Relaxed structures: CaNbB4

In CaNbB4, every Nb atom was replaced by Ti, V or Mo. Each began in the structure of CaNbB4, and the atoms and the lattice relaxed within its symmetry.

CaNbB4 (P6/mmm), relaxed in WC (Quantum ESPRESSO):
{"group": "P6/mmm", "cell": {"a": 3.095, "c": 7.423}, "sites": [["B", "4h", "1/3", "2/3", 0.2761], ["Ca", "1a", 0, 0, 0], ["Nb", "1b", 0, 0, 0.5]]}

CaNbB4 (P6/mmm), relaxed in r2SCAN-L (VASP):
{"group": "P6/mmm", "cell": {"a": 3.108, "c": 7.473}, "sites": [["B", "4h", "1/3", "2/3", 0.2751], ["Ca", "1a", 0, 0, 0], ["Nb", "1b", 0, 0, 0.5]]}

CaNbB4 (P6/mmm), relaxed in r2SCAN+rVV10 (our DFT code):
{"group": "P6/mmm", "cell": {"a": 3.105, "c": 7.472}, "sites": [["B", "4h", "1/3", "2/3", 0.2758], ["Ca", "1a", 0, 0, 0], ["Nb", "1b", 0, 0, 0.5]]}

CaNbB4 (P6/mmm), relaxed in optB88-vdW (CP2K):
{"group": "P6/mmm", "cell": {"a": 3.114, "c": 7.518}, "sites": [["B", "4h", "1/3", "2/3", 0.2743], ["Ca", "1a", 0, 0, 0], ["Nb", "1b", 0, 0, 0.5]]}

CaTiB4 (P6/mmm), relaxed in PBEsol (our DFT code):
{"group": "P6/mmm", "cell": {"a": 3.093, "c": 7.232}, "sites": [["B", "4h", "1/3", "2/3", 0.2857], ["Ca", "1a", 0, 0, 0], ["Ti", "1b", 0, 0, 0.5]]}

CaTiB4 (P6/mmm), relaxed in WC (Quantum ESPRESSO):
{"group": "P6/mmm", "cell": {"a": 3.091, "c": 7.243}, "sites": [["B", "4h", "1/3", "2/3", 0.2856], ["Ca", "1a", 0, 0, 0], ["Ti", "1b", 0, 0, 0.5]]}

CaTiB4 (P6/mmm), relaxed in r2SCAN-L (VASP):
{"group": "P6/mmm", "cell": {"a": 3.106, "c": 7.286}, "sites": [["B", "4h", "1/3", "2/3", 0.2841], ["Ca", "1a", 0, 0, 0], ["Ti", "1b", 0, 0, 0.5]]}

CaTiB4 (P6/mmm), relaxed in r2SCAN+rVV10 (our DFT code):
{"group": "P6/mmm", "cell": {"a": 3.103, "c": 7.287}, "sites": [["B", "4h", "1/3", "2/3", 0.285], ["Ca", "1a", 0, 0, 0], ["Ti", "1b", 0, 0, 0.5]]}

CaTiB4 (P6/mmm), relaxed in HSE06 (our DFT code):
{"group": "P6/mmm", "cell": {"a": 3.1, "c": 7.273}, "sites": [["B", "4h", "1/3", "2/3", 0.2863], ["Ca", "1a", 0, 0, 0], ["Ti", "1b", 0, 0, 0.5]]}

CaTiB4 (P6/mmm), relaxed in optB88-vdW (CP2K):
{"group": "P6/mmm", "cell": {"a": 3.107, "c": 7.32}, "sites": [["B", "4h", "1/3", "2/3", 0.2843], ["Ca", "1a", 0, 0, 0], ["Ti", "1b", 0, 0, 0.5]]}

CaVB4 (P6/mmm), relaxed in WC (Quantum ESPRESSO):
{"group": "P6/mmm", "cell": {"a": 3.027, "c": 7.165}, "sites": [["B", "4h", "1/3", "2/3", 0.2897], ["Ca", "1a", 0, 0, 0], ["V", "1b", 0, 0, 0.5]]}

CaVB4 (P6/mmm), relaxed in r2SCAN-L (VASP):
{"group": "P6/mmm", "cell": {"a": 3.042, "c": 7.212}, "sites": [["B", "4h", "1/3", "2/3", 0.2886], ["Ca", "1a", 0, 0, 0], ["V", "1b", 0, 0, 0.5]]}

CaVB4 (P6/mmm), relaxed in r2SCAN+rVV10 (our DFT code):
{"group": "P6/mmm", "cell": {"a": 3.036, "c": 7.209}, "sites": [["B", "4h", "1/3", "2/3", 0.2895], ["Ca", "1a", 0, 0, 0], ["V", "1b", 0, 0, 0.5]]}

CaVB4 (P6/mmm), relaxed in HSE06 (our DFT code):
{"group": "P6/mmm", "cell": {"a": 3.031, "c": 7.19}, "sites": [["B", "4h", "1/3", "2/3", 0.2912], ["Ca", "1a", 0, 0, 0], ["V", "1b", 0, 0, 0.5]]}

CaVB4 (P6/mmm), relaxed in optB88-vdW (CP2K):
{"group": "P6/mmm", "cell": {"a": 3.045, "c": 7.248}, "sites": [["B", "4h", "1/3", "2/3", 0.2882], ["Ca", "1a", 0, 0, 0], ["V", "1b", 0, 0, 0.5]]}

CaMoB4 (P6/mmm), relaxed in PBEsol (our DFT code):
{"group": "P6/mmm", "cell": {"a": 3.052, "c": 7.327}, "sites": [["B", "4h", "1/3", "2/3", 0.2778], ["Ca", "1a", 0, 0, 0], ["Mo", "1b", 0, 0, 0.5]]}

CaMoB4 (P6/mmm), relaxed in WC (Quantum ESPRESSO):
{"group": "P6/mmm", "cell": {"a": 3.051, "c": 7.342}, "sites": [["B", "4h", "1/3", "2/3", 0.2776], ["Ca", "1a", 0, 0, 0], ["Mo", "1b", 0, 0, 0.5]]}

CaMoB4 (P6/mmm), relaxed in r2SCAN-L (VASP):
{"group": "P6/mmm", "cell": {"a": 3.064, "c": 7.403}, "sites": [["B", "4h", "1/3", "2/3", 0.2765], ["Ca", "1a", 0, 0, 0], ["Mo", "1b", 0, 0, 0.5]]}

CaMoB4 (P6/mmm), relaxed in r2SCAN+rVV10 (our DFT code):
{"group": "P6/mmm", "cell": {"a": 3.058, "c": 7.389}, "sites": [["B", "4h", "1/3", "2/3", 0.2775], ["Ca", "1a", 0, 0, 0], ["Mo", "1b", 0, 0, 0.5]]}

CaMoB4 (P6/mmm), relaxed in HSE06 (our DFT code):
{"group": "P6/mmm", "cell": {"a": 3.052, "c": 7.384}, "sites": [["B", "4h", "1/3", "2/3", 0.2786], ["Ca", "1a", 0, 0, 0], ["Mo", "1b", 0, 0, 0.5]]}

CaMoB4 (P6/mmm), relaxed in optB88-vdW (CP2K):
{"group": "P6/mmm", "cell": {"a": 3.07, "c": 7.442}, "sites": [["B", "4h", "1/3", "2/3", 0.2757], ["Ca", "1a", 0, 0, 0], ["Mo", "1b", 0, 0, 0.5]]}

CaVB4 (P6/mmm), held on the lattice of CaNbB4, relaxed in r2SCAN (our DFT code):
{"group": "P6/mmm", "cell": {"a": 3.109, "c": 7.49}, "sites": [["B", "4h", "1/3", "2/3", 0.2929], ["Ca", "1a", 0, 0, 0], ["V", "1b", 0, 0, 0.5]]}

CaVB4 (P6/mmm), held on the lattice of CaNbB4, relaxed in PBEsol (our DFT code):
{"group": "P6/mmm", "cell": {"a": 3.096, "c": 7.411}, "sites": [["B", "4h", "1/3", "2/3", 0.2933], ["Ca", "1a", 0, 0, 0], ["V", "1b", 0, 0, 0.5]]}

CaVB4 (P6/mmm), held on the lattice of CaNbB4, relaxed in WC (Quantum ESPRESSO):
{"group": "P6/mmm", "cell": {"a": 3.095, "c": 7.423}, "sites": [["B", "4h", "1/3", "2/3", 0.2932], ["Ca", "1a", 0, 0, 0], ["V", "1b", 0, 0, 0.5]]}

CaVB4 (P6/mmm), held on the lattice of CaNbB4, relaxed in r2SCAN-L (VASP):
{"group": "P6/mmm", "cell": {"a": 3.108, "c": 7.473}, "sites": [["B", "4h", "1/3", "2/3", 0.2917], ["Ca", "1a", 0, 0, 0], ["V", "1b", 0, 0, 0.5]]}

CaVB4 (P6/mmm), held on the lattice of CaNbB4, relaxed in r2SCAN+rVV10 (our DFT code):
{"group": "P6/mmm", "cell": {"a": 3.105, "c": 7.472}, "sites": [["B", "4h", "1/3", "2/3", 0.2926], ["Ca", "1a", 0, 0, 0], ["V", "1b", 0, 0, 0.5]]}

CaVB4 (P6/mmm), held on the lattice of CaNbB4, relaxed in HSE06 (our DFT code):
{"group": "P6/mmm", "cell": {"a": 3.101, "c": 7.462}, "sites": [["B", "4h", "1/3", "2/3", 0.2948], ["Ca", "1a", 0, 0, 0], ["V", "1b", 0, 0, 0.5]]}

CaVB4 (P6/mmm), held on the lattice of CaNbB4, relaxed in optB88-vdW (CP2K):
{"group": "P6/mmm", "cell": {"a": 3.114, "c": 7.518}, "sites": [["B", "4h", "1/3", "2/3", 0.2916], ["Ca", "1a", 0, 0, 0], ["V", "1b", 0, 0, 0.5]]}
